Relaxed point defects in C2ON2 (P63/m)

Each is one defect in a periodic cell, named by the atoms that it adds and removes. Nearby atoms may have rearranged, and its site needn't be the most stable one. Unless it was free, the lattice is the bulk crystal's, which may come from another functional.

Ge in place of one C atom (C35GeN36O18), loosely relaxed in r2SCAN+rVV10:
90
Lattice="9.0531 0 -5.3424 -4.5266 7.8403 -5.3424 4.5266 7.8403 5.3424" pbc="T T T"
N 5.296 6.192 -9.374
N 3.43 6.449 -6.759
N 3.792 5.379 -6.72
O 0.582 7.657 -6.727
N 6.372 7.71 -6.719
N 7.197 8.485 -6.707
C 0.236 8.841 -6.711
C 7.606 10.794 -6.685
O 6.402 11.076 -6.679
C 5.604 3.849 -6.635
O 6.468 4.73 -6.615
N 3.572 9.431 -6.589
N 2.465 9.658 -6.609
N 5.194 6.197 -4.183
N -3.464 9.268 -4.171
N 7.153 0.157 -4.069
N 10.001 2.556 -4.11
C 0.359 3.924 -4.068
O 8.617 7.984 -4.071
C 5.972 12.714 -4.053
C 5.456 14.075 -4.076
N 6.358 15.033 -4.074
O 2.637 4.6 -4.025
C 1.438 4.9 -4.044
C -1.376 5.63 -4.034
N -2.653 5.943 -4.031
C 0.957 6.276 -4.034
C -0.428 6.733 -4.038
N 1.884 7.207 -4.011
O -0.762 7.922 -4.042
N 2.702 7.989 -3.987
N 5.689 9.388 -4.017
N 5.314 10.455 -4.023
O 2.638 11.04 -4.003
C 4.914 11.708 -4.033
C 3.475 11.947 -4.022
O 7.176 12.444 -4.045
C 3.134 13.364 -4.042
C 9.611 3.804 -3.948
O 7.328 3.109 -3.813
C 8.915 6.829 -3.805
N 6.14 5.948 -3.654
C 8.196 3.954 -3.615
Ge 7.942 5.613 -2.458
N 2.455 0.514 -1.434
C 3.375 1.454 -1.414
C 2.885 2.827 -1.424
O 1.692 3.14 -1.446
C 3.962 3.802 -1.392
N 3.637 5.079 -1.387
N 3.398 6.183 -1.39
N 6.54 7.723 -1.391
O 0.811 7.823 -1.419
C 0.454 9.002 -1.376
C -0.94 9.429 -1.356
N 3.768 9.578 -1.402
N 2.666 9.832 -1.377
C 1.385 10.126 -1.354
O 6.412 11.285 -1.361
O 1.894 12.448 -1.352
N -0.775 13.047 -1.361
C 5.707 2.11 -1.301
C 5.37 3.516 -1.286
O 9.815 7.978 -1.322
N 7.191 8.656 -1.344
C 9.48 9.167 -1.309
C 8.09 9.613 -1.319
N 11.7 9.901 -1.342
C 10.436 10.266 -1.293
C 7.61 10.985 -1.336
C 1.05 11.545 -1.346
C -0.385 11.792 -1.341
C 8.695 11.962 -1.335
O 6.217 4.422 -1.173
O 2.793 4.503 1.245
N 2.162 7.132 1.224
N 2.694 8.136 1.156
N 5.529 9.405 1.226
C 1.599 4.827 1.349
N 6.382 5.836 1.296
N 5.295 6.146 1.287
C 8.587 6.652 1.28
O 8.222 7.831 1.278
N 5.237 10.497 1.251
O 2.592 11.163 1.334
C 3.455 12.044 1.309
C 1.202 6.231 1.364
N 6.171 7.567 3.897
N 3.703 9.502 3.945
N 3.395 6.28 3.957

Ge in place of one C atom (C35GeN36O18, charge +2), loosely relaxed in r2SCAN+rVV10:
90
Lattice="9.0531 0 -5.3424 -4.5266 7.8403 -5.3424 4.5266 7.8403 5.3424" pbc="T T T"
N 3.012 7.786 -9.307
N 5.472 9.453 -9.213
N 6.629 7.536 -6.98
O 1.029 8.059 -6.986
N 7.318 8.432 -6.91
C 7.675 10.769 -6.721
O 6.474 11.043 -6.662
N 3.474 6.076 -6.5
N 3.555 10.214 -6.489
N 3.882 5.032 -6.376
N 4.101 9.248 -6.434
C 5.523 3.341 -6.087
O 6.419 4.197 -5.652
N 5.184 7.116 -4.365
N 6.277 6.817 -4.276
C 7.463 6.288 -4.177
O -0.783 7.783 -4.235
C 0.966 6.19 -4.09
C -0.435 6.607 -4.109
C 8.658 7.098 -4.116
N 1.834 7.187 -4.102
N 2.496 8.102 -4.096
O 8.634 8.333 -4.114
Ge 7.323 4.387 -4.015
C 1.466 4.84 -3.97
N -2.649 5.786 -3.963
C 9.916 6.342 -4.041
O 2.637 11.243 -3.991
C 3.522 12.098 -3.963
C 3.248 13.545 -3.991
N 9.828 13.873 -3.975
C 5.596 14.149 -3.96
N 6.592 15.01 -3.97
N 9.579 2.665 -3.891
C 0.411 3.837 -3.899
C 9.164 3.909 -3.923
O 2.677 4.554 -3.913
C -1.364 5.497 -3.942
N 5.355 10.565 -3.875
C 4.942 11.81 -3.912
C 6.045 12.76 -3.892
N 5.896 9.575 -3.836
O 7.232 12.441 -3.822
O 6.516 2.338 -3.453
O 5.951 4.719 -2.695
C 5.598 2.409 -2.624
C 5.18 3.785 -2.272
C 4.951 1.25 -1.888
C 4 3.983 -1.586
C 3.577 1.569 -1.52
O 0.88 7.802 -1.491
C 0.53 8.989 -1.454
C -0.865 9.412 -1.501
C 3.001 2.895 -1.382
N 3.622 5.248 -1.35
N 6.279 7.554 -1.36
O 9.704 7.585 -1.382
C 1.459 10.104 -1.353
N 2.726 0.568 -1.337
N 7.071 8.359 -1.344
C 9.387 8.765 -1.273
C 8.02 9.271 -1.308
N 3.828 9.5 -1.263
N 2.735 9.793 -1.308
C 1.124 11.524 -1.309
C -0.314 11.77 -1.337
N -0.706 13.023 -1.305
O 1.826 3.138 -1.152
C 7.593 10.655 -1.221
O 6.431 11.041 -1.248
O 1.973 12.419 -1.242
N 1.955 15.434 -1.226
N 3.336 6.315 -1.142
N 11.657 9.514 -1.073
C 10.372 9.833 -1.018
C 8.73 11.583 -1.012
O 2.378 4.553 1.33
C 8.751 6.781 1.334
O 8.435 7.984 1.296
C 1.2 4.92 1.351
N 6.495 6.016 1.363
N 5.374 6.176 1.373
N 1.918 7.141 1.361
N 2.768 7.885 1.419
N 5.629 9.33 1.46
N 5.316 10.418 1.461
C 3.497 11.926 1.531
O 2.66 11.035 1.705
N 3.468 6.258 4.056
N 3.687 9.212 4.162

Ge in place of one C atom (C35GeN36O18, charge +1, atomic moments summing to 0.7 μB), loosely relaxed in r2SCAN+rVV10:
90
Lattice="9.0531 0 -5.3424 -4.5266 7.8403 -5.3424 4.5266 7.8403 5.3424" pbc="T T T"
N 5.294 6.069 -9.314
N 2.962 7.803 -9.341
N 5.463 9.438 -9.195
O 1.034 8.106 -7.088
N 6.602 7.576 -6.969
N 7.292 8.47 -6.902
C 7.678 10.8 -6.705
O 6.482 11.088 -6.626
N 3.517 6.046 -6.5
N 3.893 4.99 -6.382
N 3.995 9.218 -6.422
N 3.676 10.283 -6.448
C 5.535 3.307 -6.088
O 6.419 4.155 -5.649
N 5.189 7.084 -4.407
N 6.274 6.754 -4.307
C 7.451 6.215 -4.199
O -0.781 7.82 -4.183
O 8.581 8.283 -4.151
C 0.958 6.213 -4.094
C 9.902 6.321 -4.072
C -0.438 6.64 -4.083
C 8.628 7.044 -4.149
N 1.835 7.201 -4.102
N 2.519 8.099 -4.084
O 2.66 4.566 -3.956
C 1.454 4.858 -3.985
C 3.226 13.509 -4.006
C 5.57 14.134 -4.007
N 6.555 15.008 -4.012
N 9.596 2.662 -3.869
C 0.395 3.858 -3.893
C 9.177 3.902 -3.91
Ge 7.294 4.299 -3.939
C -1.373 5.532 -3.921
N -2.656 5.823 -3.949
O 2.633 11.206 -3.945
C 4.934 11.795 -3.905
C 3.51 12.07 -3.948
C 6.031 12.755 -3.913
N 5.852 9.545 -3.79
N 5.344 10.551 -3.848
O 7.22 12.439 -3.836
O 6.657 2.478 -3.412
C 5.635 2.504 -2.601
O 5.949 4.782 -2.641
C 5.199 3.805 -2.234
C 4.998 1.337 -1.943
C 3.612 1.616 -1.535
C 3.995 4.001 -1.54
O 0.844 7.81 -1.503
C 0.509 8.998 -1.454
C -0.88 9.44 -1.499
N 2.796 0.596 -1.357
C 3.003 2.927 -1.361
N 6.283 7.527 -1.4
O 9.72 7.551 -1.416
N 7.087 8.321 -1.376
N 3.619 5.254 -1.335
C 9.405 8.731 -1.296
C 8.036 9.232 -1.332
N 2.727 9.77 -1.292
C 1.456 10.099 -1.339
C 1.136 11.521 -1.295
C -0.298 11.788 -1.33
N -0.671 13.046 -1.309
N 3.321 6.329 -1.159
N 3.816 9.465 -1.246
C 7.606 10.612 -1.224
O 6.439 10.99 -1.242
O 1.996 12.405 -1.226
N 2.044 15.443 -1.232
O 1.815 3.123 -1.124
N 11.669 9.486 -1.078
C 10.382 9.797 -1.027
C 8.734 11.541 -1.018
O 8.395 7.952 1.234
N 6.476 5.985 1.345
C 8.722 6.756 1.293
N 1.886 7.137 1.337
O 2.397 4.563 1.375
C 1.209 4.903 1.357
N 5.36 6.183 1.354
N 2.728 7.89 1.403
N 5.61 9.35 1.485
N 5.295 10.437 1.479
C 3.489 11.96 1.553
O 2.646 11.075 1.737
N 3.516 6.285 4.038
N 3.704 9.203 4.161

Ge in place of one C atom (C35GeN36O18, charge -2), loosely relaxed in r2SCAN+rVV10:
90
Lattice="9.0531 0 -5.3424 -4.5266 7.8403 -5.3424 4.5266 7.8403 5.3424" pbc="T T T"
N 6.265 7.789 -6.976
O 6.194 4.531 -6.879
C 5.359 3.624 -6.775
N 7.106 8.531 -6.829
N 3.539 5.088 -6.742
N 3.21 6.175 -6.739
O 0.514 7.822 -6.606
C 0.281 9.037 -6.648
N 2.564 9.641 -6.566
C 7.539 10.818 -6.625
O 6.338 11.103 -6.611
N 3.658 9.35 -6.512
N 6.416 6.279 -4.568
N 5.411 5.868 -4.32
N 9.4 1.591 -4.101
N 9.959 2.604 -4.079
C 0.242 3.884 -4.079
O 2.518 4.554 -4.143
C 1.325 4.853 -4.093
N -2.755 5.927 -4.062
N 5.699 9.377 -4.077
N 9.726 14.04 -4.08
C -1.482 5.6 -4.046
C 0.852 6.237 -4.047
C -0.527 6.699 -4.041
N 1.802 7.142 -4.01
O -0.861 7.889 -4.03
N 2.669 7.869 -3.971
N 5.267 10.421 -4.031
O 2.566 10.965 -3.972
C 4.835 11.664 -3.992
C 3.397 11.881 -3.965
O 7.08 12.433 -4.016
C 5.872 12.69 -3.969
C 9.794 3.921 -3.883
C 3.039 13.287 -3.919
C 5.344 14.037 -3.881
N 6.19 15.042 -3.862
N 6.811 0.306 -3.847
O 9.471 8.174 -3.779
O 7.529 3.394 -3.56
C 9.547 6.96 -3.586
C 8.42 4.232 -3.488
Ge 8.551 5.926 -2.091
N 6.897 7.14 -1.835
N 4.106 5.409 -1.558
N 4.514 6.489 -1.638
C 3.115 3.204 -1.455
O 1.936 3.575 -1.5
C 4.265 4.079 -1.492
O 0.723 7.842 -1.477
N 6.862 8.327 -1.518
N 3.691 9.622 -1.521
C 3.47 1.776 -1.36
C 0.378 9.022 -1.389
C 7.857 9.286 -1.392
N 11.477 9.741 -1.371
N 2.589 9.859 -1.437
C 1.305 10.144 -1.352
C 7.386 10.649 -1.383
O 6.194 11.004 -1.396
C 8.449 11.679 -1.392
N 2.485 0.911 -1.317
C 5.844 2.207 -1.297
C 5.633 3.655 -1.304
N 12.316 6.285 -1.294
C -1.017 9.449 -1.344
C 10.209 10.057 -1.31
C 0.973 11.559 -1.302
O 1.823 12.46 -1.316
N -0.852 13.069 -1.265
C 9.236 8.958 -1.216
C -0.455 11.815 -1.248
O 6.563 4.451 -1.134
O 9.652 7.801 -0.966
N 2.727 8.196 0.783
N 2.602 7.051 0.909
O 3.047 4.314 1.23
N 5.405 9.359 1.226
N 5.117 10.452 1.242
C 1.891 4.778 1.344
C 1.649 6.199 1.329
O 2.472 11.137 1.278
C 3.342 12.008 1.284
N 6.29 5.762 1.435
N 5.221 6.131 1.457
C 8.464 6.589 1.472
O 8.077 7.757 1.518
N 3.518 9.445 3.888
N 6.191 7.971 4.07

Ge in place of one C atom (C35GeN36O18, charge -1, atomic moments summing to 0.7 μB), loosely relaxed in r2SCAN+rVV10:
90
Lattice="9.0531 0 -5.3424 -4.5266 7.8403 -5.3424 4.5266 7.8403 5.3424" pbc="T T T"
N 5.217 9.347 -9.489
N 5.159 6.247 -9.363
N 2.478 8.067 -9.204
O 6.339 4.649 -6.768
N 6.291 7.781 -6.843
N 7.143 8.518 -6.756
C 5.509 3.737 -6.685
N 3.669 5.192 -6.669
N 3.337 6.276 -6.673
O 0.603 7.784 -6.654
C 0.275 8.974 -6.696
N 3.606 9.482 -6.576
N 2.509 9.746 -6.628
C 7.596 10.811 -6.639
O 6.397 11.109 -6.623
N 6.193 6.27 -4.383
N 9.946 2.629 -4.066
C 0.192 3.916 -4.092
O 2.471 4.578 -4.089
C 1.277 4.883 -4.086
C -1.525 5.639 -4.051
C 0.811 6.268 -4.074
C -0.568 6.733 -4.062
N 1.754 7.181 -4.073
O -0.893 7.926 -4.059
N 2.605 7.926 -4.074
N 5.72 9.387 -4.052
O 2.617 11 -4.056
N 5.294 5.723 -4.022
N -2.798 5.969 -4.033
N 5.312 10.441 -4.028
C 4.889 11.687 -4.003
C 3.452 11.912 -4.02
O 7.145 12.442 -3.997
C 5.938 12.703 -3.974
C 3.097 13.322 -3.997
C 9.731 3.914 -3.87
C 5.411 14.056 -3.922
N 6.286 15.036 -3.89
O 9.253 8.105 -3.775
O 7.417 3.426 -3.651
C 9.42 6.912 -3.559
C 8.327 4.224 -3.48
Ge 8.511 5.809 -2.062
N 7.036 7.251 -1.779
N 3.492 6.312 -1.562
C 2.938 2.967 -1.468
O 1.744 3.273 -1.497
C 4.028 3.929 -1.497
N 3.709 5.204 -1.526
O 0.748 7.805 -1.465
N 7.114 8.422 -1.53
N 3.732 9.519 -1.535
N 2.637 9.794 -1.469
N 2.496 0.655 -1.379
C 3.418 1.591 -1.4
C 5.445 3.649 -1.364
C 0.415 8.99 -1.394
C 1.36 10.103 -1.393
O 6.338 11.066 -1.366
C 1.045 11.524 -1.353
O 1.899 12.418 -1.384
C 5.761 2.229 -1.35
O 6.289 4.544 -1.251
C -0.971 9.438 -1.334
C 8.036 9.394 -1.327
N 11.639 9.844 -1.31
C 7.538 10.752 -1.328
C -0.383 11.793 -1.292
C 8.592 11.785 -1.313
N -0.757 13.054 -1.317
C 9.428 9.05 -1.176
C 10.371 10.171 -1.245
O 9.836 7.888 -0.997
N 2.63 8.251 0.911
N 2.506 7.109 1.037
O 2.98 4.33 1.187
N 5.369 9.396 1.202
N 5.072 10.487 1.225
N 6.348 5.798 1.311
N 5.273 6.148 1.276
O 2.418 11.179 1.299
C 3.292 12.047 1.285
C 1.834 4.791 1.366
C 1.578 6.207 1.407
C 8.535 6.619 1.405
O 8.15 7.789 1.434
N 3.422 6.29 3.989
N 6.226 7.693 3.984
N 3.657 9.48 3.953

Ge in place of one C atom (C35GeN36O18, charge +1, atomic moments summing to 0.6 μB), loosely relaxed in HSE06:
90
Lattice="9.0531 0 -5.3424 -4.5266 7.8403 -5.3424 4.5266 7.8403 5.3424" pbc="T T T"
N 2.932 7.791 -9.36
N 5.31 6.074 -9.31
N 5.44 9.449 -9.193
O 1.047 8.117 -7.095
N 6.608 7.598 -6.953
N 7.31 8.472 -6.892
C 7.684 10.795 -6.706
O 6.492 11.071 -6.63
N 3.539 6.045 -6.518
N 3.898 4.993 -6.398
N 4.001 9.178 -6.415
N 3.68 10.235 -6.428
C 5.537 3.312 -6.087
O 6.418 4.147 -5.64
N 5.188 7.083 -4.401
N 6.263 6.75 -4.306
C 7.434 6.207 -4.2
O -0.786 7.797 -4.173
O 8.565 8.259 -4.15
C 0.948 6.206 -4.087
C 9.88 6.311 -4.067
C -0.441 6.625 -4.075
C 8.613 7.028 -4.148
N 1.825 7.191 -4.096
N 2.521 8.068 -4.085
O 2.642 4.569 -3.966
C 1.442 4.856 -3.988
O 2.653 11.19 -3.953
C 3.52 12.056 -3.956
C 3.222 13.481 -4.016
C 5.552 14.125 -4.011
N 6.534 14.997 -4.022
N 9.585 2.666 -3.866
C 0.391 3.859 -3.894
C 9.159 3.902 -3.904
Ge 7.288 4.301 -3.934
C -1.372 5.523 -3.914
N -2.651 5.819 -3.942
N 5.36 10.553 -3.861
C 4.94 11.79 -3.913
O 7.205 12.451 -3.868
C 6.018 12.756 -3.929
N 5.845 9.546 -3.811
O 6.652 2.492 -3.403
C 5.651 2.515 -2.581
O 5.966 4.78 -2.626
C 5.218 3.812 -2.218
C 5.015 1.346 -1.931
C 3.643 1.634 -1.52
C 4.017 4.013 -1.53
O 0.863 7.838 -1.49
C -0.868 9.441 -1.489
N 6.301 7.559 -1.381
O 9.726 7.578 -1.422
N 7.103 8.342 -1.368
C 0.517 9.016 -1.447
N 2.819 0.622 -1.349
C 3.038 2.936 -1.346
N 3.634 5.262 -1.331
C 9.41 8.751 -1.297
C 8.051 9.249 -1.329
N 3.799 9.493 -1.272
N 2.719 9.799 -1.308
C 1.45 10.12 -1.346
O 6.461 10.997 -1.25
C 1.121 11.533 -1.307
C -0.308 11.787 -1.335
N -0.687 13.04 -1.319
N 3.339 6.33 -1.173
C 7.623 10.623 -1.226
O 1.969 12.421 -1.247
N 2.062 15.485 -1.23
O 1.857 3.133 -1.109
N 11.665 9.494 -1.083
C 10.383 9.808 -1.026
C 8.743 11.547 -1.018
O 8.366 7.916 1.249
N 6.472 5.946 1.336
N 5.368 6.156 1.342
C 8.706 6.732 1.296
N 1.864 7.122 1.339
O 2.367 4.565 1.393
C 1.184 4.899 1.366
N 2.716 7.85 1.402
N 5.58 9.356 1.463
N 5.284 10.439 1.464
C 3.492 11.96 1.562
O 2.656 11.078 1.752
N 3.513 6.274 4.027
N 3.691 9.211 4.161

Ge in place of one C atom (C35GeN36O18), loosely relaxed in HSE06:
90
Lattice="9.0531 0 -5.3424 -4.5266 7.8403 -5.3424 4.5266 7.8403 5.3424" pbc="T T T"
N 2.778 7.996 -9.351
N 5.376 6.119 -9.342
N 5.645 9.38 -9.304
C 5.578 3.643 -6.723
O 6.433 4.526 -6.68
N 3.802 5.184 -6.669
N 6.482 7.68 -6.725
N 7.239 8.508 -6.718
C 7.632 10.825 -6.677
N 3.509 6.266 -6.635
O 0.759 7.66 -6.593
C 0.453 8.847 -6.594
N 3.784 9.224 -6.627
N 2.71 9.544 -6.645
C 1.445 9.91 -6.639
O 6.437 11.099 -6.626
O 6.465 2.747 -4.078
N 6.153 6.398 -4.05
N 5.09 6.775 -4.096
O 8.298 8.036 -4.076
O 2.656 11.211 -4.146
C 3.507 12.098 -4.08
C 3.184 13.511 -4.051
C 0.454 3.869 -3.966
O 2.71 4.591 -3.953
C 1.512 4.863 -3.952
C -1.317 5.521 -3.983
N -2.593 5.829 -3.994
C 7.345 5.893 -3.996
C 9.804 6.24 -3.991
C -0.389 6.63 -3.964
C 8.464 6.816 -4.023
O -0.743 7.806 -3.974
N 5.629 9.52 -4.012
N 5.304 10.592 -4.022
C 4.929 11.848 -4.029
O 7.186 12.533 -3.995
C 5.994 12.83 -4.007
C 5.508 14.194 -4.007
N 6.446 15.115 -4.005
N 9.803 2.601 -3.879
C 1.002 6.218 -3.945
N 1.871 7.198 -3.947
N 2.561 8.083 -3.95
C 9.343 3.815 -3.78
Ge 7.443 4.021 -3.67
O 6.635 4.292 -1.74
C 5.715 3.458 -1.461
C 10.412 10.07 -1.454
N 4.03 5.103 -1.374
N 3.71 6.176 -1.389
O 0.825 7.872 -1.358
C 0.468 9.047 -1.371
C 9.464 8.983 -1.386
C 8.078 9.425 -1.357
C -0.919 9.467 -1.376
N 3.752 9.545 -1.352
N 11.682 9.748 -1.418
N 2.671 9.846 -1.362
C 1.398 10.162 -1.378
C 1.065 11.574 -1.369
C -0.365 11.82 -1.353
C 8.68 11.762 -1.364
O 1.907 12.469 -1.37
N 2.659 0.613 -1.256
C 3.215 2.892 -1.25
C 4.347 3.823 -1.32
N 6.423 7.646 -1.312
O 9.79 7.799 -1.349
N 7.176 8.481 -1.332
C 7.604 10.794 -1.349
O 6.413 11.098 -1.325
N -0.741 13.079 -1.346
C 3.625 1.504 -1.228
O 2.047 3.255 -1.249
N 2.55 7.885 1.249
N 6.432 5.963 1.317
N 5.333 6.193 1.34
C 8.652 6.78 1.34
N 1.713 7.139 1.295
N 5.608 9.359 1.346
O 2.713 11.054 1.297
C 3.548 11.953 1.341
O 2.48 4.663 1.361
C 1.268 4.875 1.424
O 8.292 7.952 1.38
N 5.34 10.448 1.359
N 3.474 6.316 3.998
N 3.718 9.479 3.951
N 6.354 7.703 4.058

Ge in place of one C atom (C35GeN36O18, charge +2), loosely relaxed in HSE06:
90
Lattice="9.0531 0 -5.3424 -4.5266 7.8403 -5.3424 4.5266 7.8403 5.3424" pbc="T T T"
N 5.317 6.03 -9.291
N 2.986 7.764 -9.348
N 5.436 9.473 -9.21
N 6.632 7.577 -6.961
O 1.02 8.037 -6.976
N 7.338 8.45 -6.905
C 7.685 10.776 -6.728
O 6.489 11.037 -6.666
N 3.54 6.071 -6.51
N 3.572 10.175 -6.468
N 3.906 5.023 -6.389
N 4.084 9.198 -6.408
C 5.537 3.331 -6.098
O 6.437 4.176 -5.667
N 6.256 6.833 -4.279
N 5.175 7.145 -4.348
C 7.437 6.301 -4.198
O -0.795 7.765 -4.222
Ge 7.325 4.422 -4.057
C 0.952 6.189 -4.077
C -0.441 6.597 -4.093
C 8.633 7.105 -4.126
N 1.817 7.185 -4.093
N 2.498 8.075 -4.094
O 8.604 8.332 -4.12
C 1.46 4.848 -3.964
C 9.878 6.347 -4.048
O 2.642 11.234 -4.01
C 3.52 12.087 -3.977
C 3.242 13.522 -4.007
C 5.575 14.141 -3.984
N 6.573 14.992 -4.002
N 9.562 2.682 -3.887
C 0.413 3.85 -3.883
C 9.14 3.921 -3.923
O 2.668 4.575 -3.913
C -1.361 5.49 -3.913
N -2.643 5.779 -3.933
N 5.356 10.571 -3.867
C 4.936 11.808 -3.919
O 7.208 12.45 -3.858
C 6.024 12.762 -3.919
N 5.866 9.576 -3.812
O 6.492 2.293 -3.444
O 5.958 4.688 -2.74
C 5.615 2.384 -2.601
C 5.203 3.777 -2.278
C 4.956 1.229 -1.858
C 4.042 3.974 -1.577
C 3.599 1.563 -1.489
O 0.901 7.838 -1.48
C 0.541 9.014 -1.45
C -0.848 9.427 -1.503
N 6.303 7.564 -1.358
O 9.709 7.598 -1.402
C 1.457 10.134 -1.362
N 2.729 0.58 -1.307
C 3.053 2.891 -1.347
N 3.655 5.241 -1.344
N 7.091 8.361 -1.345
C 9.396 8.771 -1.283
C 8.037 9.271 -1.309
N 3.81 9.521 -1.292
N 2.729 9.824 -1.325
C 1.115 11.544 -1.323
C -0.318 11.779 -1.349
O 1.95 12.443 -1.268
N -0.711 13.029 -1.321
C 7.621 10.651 -1.219
O 6.464 11.033 -1.244
N 1.946 15.471 -1.197
O 1.888 3.145 -1.117
N 3.362 6.294 -1.14
N 11.658 9.504 -1.092
C 10.378 9.83 -1.027
C 8.748 11.573 -1.01
N 6.492 5.987 1.347
C 8.734 6.762 1.328
O 8.411 7.956 1.307
O 2.342 4.573 1.35
C 1.168 4.931 1.357
N 5.384 6.177 1.353
N 1.88 7.14 1.355
N 2.748 7.848 1.415
N 5.605 9.348 1.439
N 5.312 10.432 1.457
C 3.508 11.931 1.572
O 2.68 11.044 1.769
N 3.479 6.259 4.038
N 3.679 9.203 4.151
